Relaxed structures: amorphous SiO2/HfO2 with an oxide layer of 75% Ta and 25% C

Each slab has the added oxide between SiO2 below and HfO2 above. Learned potentials melted, quenched and relaxed it. DFT then relaxed only its middle, for up to 12 steps.

A slab (C2Hf24O115Si24Ta6), relaxed in r2SCAN:
171
Lattice="10.5 0 0 0 10.5 0 0 0 30" pbc="T T F"
O 2.688 8.373 5.246
O 8.114 7.74 5.343
O 5.634 8.903 5.285
O 8.917 5.226 5.578
O 0.233 7.231 5.567
O 9.83 2.774 5.79
O 2.514 5.866 5.915
Si 4.132 8.754 5.947
O 7.098 3.295 5.994
Si 9.237 6.753 6.005
O 1.936 1.716 6.066
Si 1.753 7.309 6.093
Si 7.04 8.724 6.089
O 4.945 4.82 6.236
O 4.581 2.198 6.255
Si 8.638 3.799 6.291
O 7.721 10.191 6.309
Si 0.407 1.832 6.617
O 3.812 10.216 6.555
O 10.269 0.332 6.662
Si 5.612 3.394 6.659
Si 3.354 1.25 6.767
Si 3.883 5.871 6.811
O 4.424 7.41 6.835
Si 8.854 0.055 7.421
O 9.16 6.843 7.628
O 6.888 8.104 7.611
O 1.863 7.658 7.712
O 8.757 3.938 7.918
O 0.353 2.418 8.156
O 3.043 1.366 8.335
O 8.46 1.379 8.271
O 5.71 3.415 8.264
O 3.432 5.638 8.366
Si 8.254 7.881 8.483
O 9.001 9.326 8.466
Si 9.342 2.672 8.749
Si 2.546 6.866 8.991
O 3.726 7.905 9.482
O 3.287 3.491 9.553
Si 4.892 3.61 9.639
Si 3.375 1.809 9.901
O 7.927 7.404 9.982
O 3.772 0.12 10.315
O 1.606 6.651 10.272
O 4.995 2.179 10.442
O 9.356 2.713 10.365
O 5.49 4.938 10.36
Ta 4.1 8.988 10.896
O 2.169 1.763 11.03
O 5.932 8.727 11.204
Si 7.225 7.771 11.394
O 9.644 0.253 11.486
Si 9.527 1.86 11.743
Si 1.474 7.383 11.74
O 0.156 8.291 11.701
Si 5.527 5.351 11.909
O 2.702 8.433 11.988
O 6.721 6.422 12.126
O 8.206 8.622 12.325
Si 9.636 9.364 12.322
O 4.114 5.91 12.443
Si 1.89 2.385 12.48
O 8.155 2.1 12.607
O 0.265 2.386 12.627
O 2.486 3.867 12.634
O 5.892 3.992 12.72
O 1.549 6.284 12.9
Si 2.812 5.305 13.286
Ta 6.607 2.532 13.56
O 2.563 1.483 13.658
O 5.199 1.319 13.759
O 9.964 9.649 13.897
Si 3.787 0.782 14.429
O 3.683 9.691 14.46
O 3.114 5.247 14.829
C 8.967 9.582 14.826
O 8.109 10.421 14.919
O 6.924 3.354 15.124
O 9.082 8.486 15.548
O 3.863 1.092 16.044
O 3.808 7.241 16.39
Hf 3.381 9.114 16.411
O 8.011 5.794 16.479
O 8.945 3.234 16.696
O 3.594 3.558 16.782
Ta 3.263 5.468 16.827
Ta 7.046 4.123 16.996
O 1.561 9.143 17.038
O 1.437 5.535 17.143
Ta 8.285 7.547 17.086
Si 4.281 2.193 17.205
O 0.402 2.299 17.22
O 6.95 8.819 17.186
O 5.607 5.263 17.323
O 5.926 2.419 17.365
C 9.949 3.084 17.436
O 4.63 9.504 17.877
O 9.702 7.732 18.266
O 3.924 1.594 18.645
O 10.005 3.747 18.614
O 7.503 4.128 18.842
O 3.453 5.729 18.802
Hf 0.71 9.142 18.841
O 9.933 0.318 18.926
O 7.251 0.275 19.049
O 7.341 7.171 18.961
Ta 6.092 9.079 18.987
Hf 1.052 5.414 19.139
O 1.896 0.235 19.206
O 1.97 3.626 19.252
Hf 0.804 1.927 19.369
O 1.566 7.377 19.381
Hf 5.777 5.652 19.539
Hf 5.831 1.792 19.628
O 5.17 3.748 19.552
O 5.005 7.652 19.766
O 5.162 10.327 20.201
O 9.807 5.591 20.337
Hf 8.684 0.238 20.506
Hf 8.642 3.866 20.562
Hf 3.207 7.14 20.617
Hf 8.686 7.351 20.596
Hf 3.299 0.382 20.656
O 9.788 2.152 20.696
Hf 3.483 3.788 20.668
O 9.883 8.959 20.65
O 7.333 8.965 20.926
O 7.323 2.128 20.996
O 1.99 1.99 21.1
O 1.989 5.464 21.073
O 7.3 5.53 21.051
O 4.535 5.558 21.131
O 2.488 9.032 21.104
O 4.515 2.033 21.158
O 3.212 0.278 22.726
O 8.461 0.28 22.725
O 3.207 3.788 22.723
O 8.458 3.78 22.725
O 3.213 7.28 22.723
O 8.462 7.283 22.723
O 0.685 0.282 22.921
O 5.935 0.281 22.917
O 0.682 3.781 22.921
O 5.932 3.782 22.919
O 0.688 7.283 22.915
O 5.937 7.283 22.922
Hf 1.798 2.032 23.21
Hf 7.049 2.032 23.209
Hf 1.801 5.533 23.207
Hf 7.049 5.532 23.209
Hf 1.804 9.033 23.209
Hf 7.054 9.032 23.21
Hf 4.469 0.28 24.307
Hf 9.716 0.279 24.309
Hf 4.462 3.782 24.307
Hf 9.712 3.78 24.309
Hf 4.466 7.281 24.309
Hf 9.719 7.282 24.305
O 0.362 2.03 24.736
O 3.172 2.037 24.678
O 5.612 2.03 24.732
O 8.421 2.032 24.682
O 0.362 5.532 24.73
O 3.169 5.535 24.684
O 5.611 5.53 24.733
O 8.422 5.535 24.68
O 0.369 9.03 24.732
O 3.177 9.031 24.683
O 5.618 9.033 24.735
O 8.428 9.033 24.683

A slab (C2Hf24O115Si24Ta6), relaxed in r2SCAN:
171
Lattice="10.5 0 0 0 10.5 0 0 0 30" pbc="T T F"
O 8.064 9.692 5.19
O 6.904 7.275 5.432
O 8.141 2.042 5.631
O 1.685 6.778 5.701
O 9.667 7.594 5.706
O 1.143 9.414 5.695
O 4.306 6.373 5.828
Si 8.178 8.204 5.895
O 1.596 1.596 6.009
O 2.412 4.269 6.069
Si 8.206 0.493 6.185
Si 0.683 7.931 6.229
O 10.346 3.455 6.384
Si 2.838 5.842 6.355
Si 5.647 7.048 6.484
Si 0.858 0.258 6.577
Si 1.409 3.101 6.642
O 9.749 0.4 6.699
Si 8.802 3.103 6.708
O 8.108 4.556 6.883
O 5.395 8.51 7.213
O 6.993 0.261 7.28
O 7.948 8.412 7.516
O 6.148 6.028 7.632
O 2.857 6.079 7.949
O 0.767 7.976 7.859
Si 6.639 9.309 7.948
O 8.52 2.298 8.105
O 1.36 10.481 8.1
O 1.627 2.932 8.229
Si 7.375 5.182 8.2
Si 0.899 9.18 8.95
O 6.852 3.969 9.134
O 8.506 5.841 9.14
Si 2.895 7.139 9.219
Si 7.523 2.525 9.319
O 2.382 8.673 9.461
O 6.541 9.323 9.548
O 4.462 7.188 9.62
O 6.275 1.574 9.654
Si 1.764 2.877 9.925
O 10.221 9.158 10.022
O 2.005 6.369 10.314
O 2.3 1.419 10.42
O 2.838 3.955 10.54
O 8.456 2.414 10.623
Si 8.224 5.923 10.747
O 6.678 6.412 10.769
O 0.476 3.091 10.954
Si 5.175 6.925 11.041
O 4.569 0.588 11.131
Si 5.984 1.329 11.237
O 9.586 6.69 11.189
Si 6.726 9.213 11.165
Si 9.685 8.285 11.303
Si 2.683 5.364 11.364
O 8.152 8.624 11.555
Si 3.095 0.775 11.68
O 8.136 4.705 11.786
O 4.169 5.91 11.813
O 5.493 8.347 11.781
O 6.882 0.155 11.861
Si 7.975 3.135 11.993
O 6.412 2.635 12.152
O 0.2 0.844 12.288
O 2.353 9.959 12.271
Si 0.171 2.456 12.463
O 1.607 5.469 12.572
O 0.099 8.668 12.559
Si 0.868 10.027 12.934
O 3.405 1.664 13.013
O 9.142 2.736 13.045
O 1.19 2.954 13.621
O 3.352 4.336 14.055
Ta 1.491 5.031 14.392
O 0.734 10.155 14.532
Ta 3.214 2.586 14.622
O 10.133 4.786 14.814
O 4.193 9.203 14.969
O 1.911 6.582 15.326
O 4.854 2.482 15.519
O 7.286 3.773 15.499
O 7.737 7.04 15.733
C 5.055 9.191 15.74
O 2.241 1.375 15.904
O 2.037 3.906 16.036
C 8.824 7.277 16.049
Ta 9.112 3.704 16.064
Ta 0.544 0.193 16.335
O 10.39 2.289 16.329
O 9.921 7.526 16.342
O 5.937 9.208 16.502
O 9.247 10.458 16.746
Ta 6.04 3.171 16.925
Hf 2.15 7.41 17.118
O 1.42 9.202 17.055
O 5.201 4.792 17.298
O 9.405 4.93 17.381
Ta 1.823 2.675 17.478
O 8.005 2.698 17.511
O 3.977 7.612 17.614
O 5.986 1.34 17.766
O 3.571 2.663 18.035
Hf 8.073 0.777 18.214
O 1.144 0.948 18.191
O 1.362 6.514 18.736
O 0.906 3.618 18.87
O 6.98 9.759 19.013
O 6.357 6.767 19.063
Hf 5.207 8.531 19.099
O 5.859 3.433 19.163
Hf 10.034 5.41 19.227
O 4.061 10.114 19.197
Hf 4.915 5.345 19.301
O 9.083 7.026 19.343
Hf 4.614 1.46 19.433
O 9.593 10.33 19.586
Hf 0.967 0.127 20.126
O 8.029 1.62 20.102
O 3.951 7.204 20.133
O 2.785 1.662 20.317
O 3.202 4.742 20.272
O 8.494 4.77 20.431
Hf 1.833 3.346 20.721
Hf 7.142 3.282 20.709
Hf 7.6 6.811 20.682
Hf 2.101 6.861 20.657
O 1.269 8.68 20.795
Hf 7.827 9.985 20.878
O 5.966 5.136 21.108
O 0.684 5.222 21.068
O 6.112 8.598 21.059
O 0.417 1.74 21.169
O 5.664 1.698 21.152
O 8.693 8.407 21.41
O 1.8 3.367 22.777
O 7.055 3.363 22.786
O 1.804 6.862 22.777
O 7.055 6.857 22.782
O 1.8 10.36 22.777
O 7.049 10.366 22.784
O 4.525 3.363 22.971
O 9.775 3.367 22.982
O 4.527 6.863 22.979
O 9.776 6.866 22.974
O 4.523 10.366 22.979
O 9.769 10.363 22.969
Hf 0.385 1.613 23.257
Hf 5.64 1.615 23.269
Hf 0.39 5.117 23.263
Hf 5.642 5.112 23.265
Hf 0.389 8.617 23.259
Hf 5.638 8.614 23.265
Hf 3.052 3.362 24.361
Hf 8.303 3.364 24.372
Hf 3.052 6.862 24.365
Hf 8.305 6.863 24.367
Hf 3.049 10.363 24.364
Hf 8.303 10.362 24.366
O 1.753 1.613 24.73
O 7.006 1.617 24.745
O 1.754 5.118 24.74
O 7.006 5.113 24.744
O 1.756 8.615 24.734
O 7.008 8.613 24.736
O 4.194 1.617 24.79
O 9.448 1.609 24.785
O 4.196 5.109 24.785
O 9.45 5.118 24.79
O 4.197 8.612 24.79
O 9.45 8.616 24.787

A slab (C2Hf24O115Si24Ta6), relaxed in r2SCAN:
171
Lattice="10.5 0 0 0 10.5 0 0 0 30" pbc="T T F"
O 3.106 8.949 5.143
O 0.48 10.253 5.172
O 5.95 8.423 5.294
O 4.925 0.256 5.624
O 8.492 9.428 5.731
Si 4.584 9.181 5.821
O 8.967 1.576 5.872
Si 1.683 9.349 5.866
O 7.892 6.78 5.969
Si 9.61 0.079 6.051
Si 7.364 8.308 6.138
O 0.907 7.991 6.26
O 6.48 2.259 6.387
O 8.209 4.13 6.563
O 10.202 5.732 6.682
Si 5.309 1.259 6.828
Si 8.014 2.541 6.795
Si 8.597 5.654 6.913
O 3.987 2.076 7.196
O 2.145 10.183 7.178
Si 0.682 6.831 7.338
O 4.511 8.769 7.415
O 10.131 0.107 7.608
O 2.105 6.207 7.71
O 7.072 8.589 7.722
O 5.833 0.377 8.091
Si 1.116 0.447 8.171
O 1.533 2.036 8.156
O 8.243 2.182 8.367
Si 3.064 2.583 8.394
Si 5.747 9.278 8.361
O 3.358 4.165 8.462
O 8.265 6.064 8.463
O 0.012 7.313 8.743
Si 2.675 5.5 9.029
O 1.353 10.169 9.525
Si 9.307 6.572 9.614
Si 8.366 1.668 9.847
O 3.64 6.535 9.822
O 3.556 2.025 9.859
O 5.592 9.012 9.935
O 1.505 5.08 10.079
O 8.343 0.055 10.282
O 9.915 1.798 10.473
O 9.352 5.194 10.522
O 9.013 7.709 10.733
O 7.359 2.379 10.92
Si 1.619 9.797 11.046
O 2.117 8.279 11.207
Si 3.265 7.13 11.296
Si 9.539 0.444 11.384
Si 3.103 1.96 11.417
Si 5.652 8.901 11.561
O 2.534 0.464 11.654
O 2.075 3.169 11.748
Si 1.7 4.727 11.665
O 0.181 9.916 11.758
O 4.515 7.827 11.982
Si 9.334 4.964 12.139
O 6.957 8.207 12.14
O 2.788 5.838 12.174
Si 8.44 7.688 12.26
O 5.486 10.306 12.312
Si 7.842 2.292 12.499
O 4.217 2.158 12.567
O 0.394 4.971 12.566
O 8.846 1.015 12.726
O 8.654 3.653 12.749
O 8.529 6.181 12.82
O 9.191 8.612 13.342
O 6.686 2.056 13.571
Ta 5.088 1.005 13.79
O 3.346 10.492 14.162
O 4.627 5.19 14.439
C 4.109 6.222 14.538
O 3.564 7.244 14.645
Si 9.786 8.871 14.8
O 0.651 9.762 14.756
O 5.718 9.851 14.988
O 10.241 7.444 15.451
O 4.953 1.825 15.56
Ta 2.344 9.992 15.585
O 8.684 9.621 15.74
C 5.409 9.851 16.209
O 6.136 6.909 16.323
O 2.186 1.083 16.471
O 2.02 5.396 16.563
O 4.197 9.455 16.595
O 1.978 8.345 16.725
O 6.955 4.175 16.942
Ta 0.764 6.694 16.871
O 6.198 10.285 17.1
Hf 5.737 2.454 17.238
O 10.281 2.857 17.246
Ta 8.346 0.001 17.388
O 7.735 1.844 17.499
O 9.866 5.664 17.569
Ta 5.975 5.804 17.647
O 4.58 4.196 17.664
O 10.127 0.272 17.762
Hf 8.811 3.957 17.78
Hf 1.09 1.623 18.049
Hf 2.904 5.031 18.403
O 4.3 6.588 18.478
Hf 3.255 8.448 18.503
O 1.575 6.853 18.706
O 8.106 9.275 18.748
O 1.816 3.46 18.85
O 7.432 6.027 18.821
O 2.139 10.1 18.812
O 5.08 1.778 18.96
O 4.935 9.013 19.382
O 8.763 3.854 19.766
O 1.244 1.518 20.104
O 8.737 0.956 20.188
O 9.829 7.682 20.383
O 2.476 5.266 20.549
Hf 8.373 6.047 20.635
O 2.617 8.255 20.622
Hf 8.614 9.38 20.656
Hf 1.165 6.816 20.805
Hf 1.82 10.25 20.764
Hf 5.018 1.687 20.927
Hf 1.625 3.341 20.969
O 7.226 7.821 20.972
Ta 8.61 2.477 21.162
Hf 5.433 8.628 21.159
O 3.496 2.851 21.316
O 6.738 2.556 21.386
O 10.372 5.363 21.399
O 6.638 10.229 21.398
O 3.731 10.499 21.439
O 6.971 5.184 21.54
O 10.453 9.965 21.469
O 10.348 2.831 21.806
O 1.637 1.337 23.054
O 5.138 1.336 23.058
O 8.638 1.337 23.057
O 1.639 6.588 23.063
O 5.138 6.584 23.061
O 8.641 6.588 23.06
O 1.641 4.061 23.253
O 5.14 4.058 23.254
O 8.641 4.061 23.258
O 1.641 9.309 23.256
O 5.141 9.308 23.252
O 8.639 9.309 23.254
Hf 3.391 5.175 23.543
Hf 6.891 5.173 23.542
Hf 10.391 5.176 23.545
Hf 3.392 10.422 23.538
Hf 6.891 10.424 23.541
Hf 10.389 10.424 23.539
Hf 1.64 2.586 24.64
Hf 5.14 2.586 24.644
Hf 8.64 2.586 24.643
Hf 1.639 7.838 24.648
Hf 5.14 7.837 24.644
Hf 8.639 7.837 24.645
O 3.39 1.29 25.008
O 6.891 1.29 25.015
O 10.39 1.291 25.011
O 3.392 6.541 25.016
O 6.89 6.541 25.014
O 10.389 6.542 25.019
O 3.39 3.732 25.068
O 6.889 3.731 25.069
O 10.393 3.731 25.067
O 3.391 8.983 25.068
O 6.888 8.982 25.069
O 10.389 8.985 25.067

A slab (C2Hf24O115Si24Ta6), relaxed in r2SCAN:
171
Lattice="10.5 0 0 0 10.5 0 0 0 30" pbc="T T F"
O 5.563 3.87 5.263
O 8.309 4.967 5.277
O 2.836 3.386 5.497
O 0.028 6.51 5.537
O 0.514 9.245 5.652
O 0.252 3.848 5.761
O 1.137 1.319 5.955
Si 7.028 4.199 5.965
Si 9.777 5.136 5.999
Si 4.324 3.213 6.139
O 6.629 0.207 6.157
O 9.182 0.542 6.176
O 7.637 2.713 6.173
Si 1.472 2.885 6.234
O 4.456 1.588 6.268
O 4.326 9.26 6.316
Si 0.607 7.782 6.367
Si 0.201 0.11 6.488
Si 5.103 0.162 6.709
Si 7.81 1.194 6.673
O 2.194 7.564 6.685
O 6.644 5.121 7.26
Si 3.623 8.075 7.256
O 4.559 6.758 7.469
O 4.365 4.037 7.562
O 9.522 5.233 7.586
O 10.154 7.907 7.69
O 1.792 2.909 7.825
Si 5.218 5.362 8.028
O 0.399 10.289 8.109
O 5.194 0.178 8.317
O 7.838 1.337 8.275
O 3.38 8.829 8.681
Si 10.381 8.952 8.922
O 10.208 2.021 9.127
Si 1.022 2.949 9.205
Si 9.512 4.965 9.152
Si 8.616 2.223 9.385
O 8.365 3.834 9.38
O 0.495 4.427 9.547
Si 4.41 9.835 9.498
O 5.282 5.267 9.62
O 8.988 9.204 9.724
O 0.821 8.164 9.992
O 9.416 6.268 10.077
O 5.439 8.936 10.348
O 2.054 2.557 10.376
O 3.733 0.268 10.674
O 8.312 1.74 10.886
Si 0.042 7.068 10.946
Si 5.21 5.667 11.181
O 6.365 6.792 11.34
Si 8.992 9.219 11.367
O 3.663 6.064 11.534
O 1.085 6.184 11.728
Si 6.155 8.35 11.671
O 9.995 10.432 11.73
Si 1.69 2.688 11.93
O 7.478 9.255 11.911
O 9.66 7.897 12.008
Si 9.374 1.386 12.071
O 0.118 2.431 12.165
O 5.545 4.514 12.229
Si 3.759 0.458 12.302
Si 2.4 5.684 12.481
O 2.705 1.68 12.725
O 2.111 4.067 12.658
O 5.214 0.699 13.006
O 8.922 5.097 13.116
O 5.326 8.295 13.052
O 3.138 9.704 13.131
O 8.542 1.136 13.384
O 6.789 2.922 13.661
Si 5.667 4.06 13.776
O 2.532 6.288 13.953
C 9.144 5.67 14.103
Ta 6.83 1.159 14.296
O 4.268 3.453 14.295
Ta 4.444 9.184 14.468
O 0.881 1.522 14.92
O 6.148 5.166 14.877
Hf 2.603 2.652 14.969
O 9.376 6.234 15.091
O 6.091 9.879 15.1
O 3.548 0.535 15.411
O 3.854 7.829 15.548
O 8.375 0.757 15.729
O 1.921 4.339 15.669
O 6.143 1.752 15.907
Ta 2.714 6.084 15.887
Ta 10.219 0.859 16.226
C 3.92 0.936 16.599
O 0.245 9.696 16.747
Ta 6.121 5.124 16.825
O 4.148 5.259 16.831
O 3.492 2.157 16.879
O 7.832 8.945 16.881
O 1.532 6.939 16.991
Hf 6.828 0.169 17.145
O 7.313 3.803 17.234
O 4.572 0.223 17.369
O 0.214 2.08 17.531
O 6.67 6.725 17.468
Hf 0.512 8.221 18.305
O 8.068 1.18 18.39
O 9.238 6.766 18.48
Ta 7.757 8.073 18.513
O 6.33 9.505 18.837
O 2.212 4.449 18.88
O 5.621 4.542 18.853
O 1.941 9.367 18.895
Hf 3.912 3.262 19.077
O 9.276 3.976 19.131
O 9.294 9.207 19.053
Hf 7.372 2.993 19.234
Hf 0.639 3.067 19.242
O 5.461 1.939 19.311
O 2.54 1.924 19.563
O 0.699 6.874 19.994
Hf 9.26 5.652 20.25
O 7.318 6.888 20.166
O 0.19 1.516 20.328
O 3.976 6.747 20.279
Hf 2.06 0.113 20.401
Hf 9.111 0.238 20.447
Hf 5.874 0.237 20.455
Hf 2.258 5.767 20.478
Hf 5.679 5.781 20.512
O 7.552 1.625 20.767
O 3.993 4.187 20.886
O 0.506 4.434 20.917
O 7.431 4.411 20.855
O 3.993 10.02 20.875
O 0.389 9.621 21.027
O 7.475 9.566 21.014
O 2.206 0.292 22.563
O 5.711 0.29 22.562
O 9.21 0.294 22.563
O 2.215 5.542 22.576
O 5.714 5.542 22.576
O 9.217 5.547 22.582
O 2.21 3.016 22.767
O 5.713 3.015 22.764
O 9.213 3.019 22.771
O 2.215 8.263 22.759
O 5.713 8.261 22.76
O 9.214 8.265 22.768
Hf 0.465 9.381 23.044
Hf 3.964 9.379 23.042
Hf 7.462 9.378 23.046
Hf 0.463 4.133 23.064
Hf 3.963 4.13 23.056
Hf 7.463 4.133 23.061
Hf 5.711 1.54 24.149
Hf 2.21 1.54 24.151
Hf 9.21 1.541 24.152
Hf 2.216 6.796 24.158
Hf 5.714 6.794 24.159
Hf 9.216 6.798 24.164
O 0.458 0.246 24.519
O 3.961 0.247 24.514
O 7.46 0.246 24.519
O 0.471 5.5 24.539
O 3.966 5.499 24.531
O 7.464 5.499 24.536
O 0.461 2.687 24.585
O 3.961 2.688 24.58
O 7.46 2.688 24.583
O 0.468 7.943 24.578
O 3.964 7.944 24.578
O 7.462 7.942 24.58

A slab (C2Hf24O115Si24Ta6), relaxed in r2SCAN:
171
Lattice="10.5 0 0 0 10.5 0 0 0 30" pbc="T T F"
O 8.124 0.929 5.266
O 7.974 6.078 5.41
O 0.269 1.223 5.538
O 9.106 3.44 5.466
O 7.489 8.835 5.483
O 5.513 0.102 5.579
Si 9.298 1.867 5.904
Si 7.098 10.354 5.928
O 2.879 0.58 6.078
O 4.642 2.486 6.171
Si 8.251 4.642 6.188
O 5.643 7.14 6.203
Si 7.268 7.373 6.163
O 1.047 9.253 6.343
O 6.774 4.021 6.388
O 4.247 4.987 6.425
Si 1.318 0.357 6.458
Si 4.408 0.924 6.462
O 2.831 7.26 6.522
Si 4.265 6.544 6.845
Si 5.257 3.793 6.857
Si 1.547 7.996 7.249
O 7.22 0.104 7.54
O 9.171 1.807 7.524
O 0.276 7.023 7.531
O 9.016 5.047 7.578
O 8.074 7.434 7.597
O 1.049 0.831 7.995
O 4.71 0.629 8.052
Si 9.333 6.546 8.152
O 5.75 8.758 8.356
O 5.366 3.629 8.47
O 4.401 6.579 8.467
Si 6.03 10.327 8.593
Si 10.263 1.562 8.677
O 2.059 8.61 8.656
O 2.837 3.448 9.03
O 0.233 2.975 9.296
Si 5.308 7.584 9.344
Si 4.293 3.781 9.666
O 9.222 6.544 9.768
O 9.761 0.603 9.863
O 6.584 6.896 10.021
Si 1.548 3.434 10.082
Si 2.736 8.56 10.123
O 6.174 0.161 10.176
O 8.334 8.918 10.182
O 4.054 5.207 10.443
O 4.322 8.351 10.353
Si 8.052 7.357 10.556
O 1.432 4.929 10.672
O 4.651 2.705 10.805
O 2.382 9.969 10.837
O 2.157 7.277 10.912
Si 9.118 10.11 10.945
Si 2.703 5.783 11.194
O 1.664 2.546 11.454
Si 6.517 0.119 11.787
O 8.102 0.451 11.868
O 10.208 9.422 11.928
O 7.984 7.189 12.155
Si 4.877 2.633 12.404
O 6.281 9.178 12.508
Ta 1.439 9.96 12.476
O 5.755 1.291 12.606
O 3.141 5.555 12.734
O 5.456 4.066 12.891
O 5.502 6.716 13.011
Si 1.903 2.494 13.074
O 0.325 6.495 13.113
Si 6.767 7.725 13.124
O 3.508 2.443 13.256
Si 4.645 5.406 13.399
O 1.346 1.032 13.504
O 2.219 8.798 13.482
O 1.176 3.497 14.101
C 0.925 6.748 14.061
O 7.311 7.741 14.633
O 4.359 5.257 14.958
O 1.513 6.993 15.044
O 8.964 3.155 15.233
Ta 0.196 3.573 15.794
O 0.011 5.346 16.024
C 3.323 0.414 16.233
O 4.489 0.478 16.153
O 7.596 5.517 16.218
O 2.176 0.376 16.251
O 7.05 1.675 16.287
Ta 7.429 7.361 16.541
O 6.709 9.262 16.588
Hf 7.642 3.592 16.751
O 9.455 7.641 16.76
Hf 4.399 5.505 16.877
O 1.555 3.09 17.076
O 5.57 6.987 17.076
Ta 0.662 6.81 17.238
O 1.87 8.259 17.24
O 5.581 3.912 17.326
Ta 6.463 0.378 17.389
O 2.352 5.664 17.35
O 9.484 3.365 17.613
O 7.668 7.71 18.615
O 7.836 0.051 18.702
O 5.475 1.258 18.771
Hf 2.068 4.013 18.805
O 0.283 5.324 18.805
O 3.676 10.029 18.852
O 7.424 2.751 18.983
O 4.029 5.105 18.999
O 7.774 5.087 19.027
O 0.247 7.753 19.007
Hf 1.984 9.158 19.037
O 0.267 10.324 18.953
Hf 9.095 8.95 19.29
Hf 5.407 3.516 19.402
O 3.459 2.654 19.53
Ta 9.144 3.721 19.481
O 0.596 2.867 19.708
O 2.354 7.617 20.348
Hf 4.104 0.81 20.369
Hf 7.308 6.502 20.378
O 5.572 7.473 20.386
Hf 0.245 1.071 20.538
Hf 7.223 1.11 20.481
Hf 0.434 6.405 20.566
Hf 3.993 6.398 20.578
O 8.995 2.248 20.766
O 9.061 7.55 20.795
O 2.097 0.057 20.881
O 5.71 4.966 20.927
O 2.074 5.064 20.872
O 9.103 10.235 20.947
O 5.661 2.294 20.987
O 9.387 4.964 20.991
O 5.742 10.231 20.991
O 0.415 0.903 22.614
O 3.915 0.91 22.611
O 7.415 0.91 22.613
O 0.419 6.153 22.618
O 3.916 6.161 22.616
O 7.415 6.163 22.618
O 0.417 3.627 22.809
O 3.916 3.635 22.812
O 7.419 3.636 22.806
O 0.416 8.877 22.799
O 3.917 8.884 22.813
O 7.415 8.884 22.811
Hf 2.166 4.749 23.101
Hf 5.667 4.753 23.097
Hf 9.169 4.751 23.1
Hf 2.165 9.997 23.093
Hf 5.665 10.001 23.098
Hf 9.167 9.999 23.094
Hf 0.415 2.16 24.199
Hf 3.915 2.162 24.197
Hf 7.416 2.166 24.195
Hf 0.416 7.415 24.198
Hf 3.915 7.412 24.202
Hf 7.415 7.416 24.203
O 2.164 0.867 24.565
O 5.663 0.872 24.568
O 9.165 0.87 24.566
O 2.164 3.309 24.629
O 5.668 3.313 24.621
O 9.166 3.312 24.626
O 2.168 6.12 24.572
O 5.664 6.122 24.57
O 9.166 6.122 24.571
O 2.161 8.562 24.624
O 5.666 8.564 24.63
O 9.169 8.564 24.622
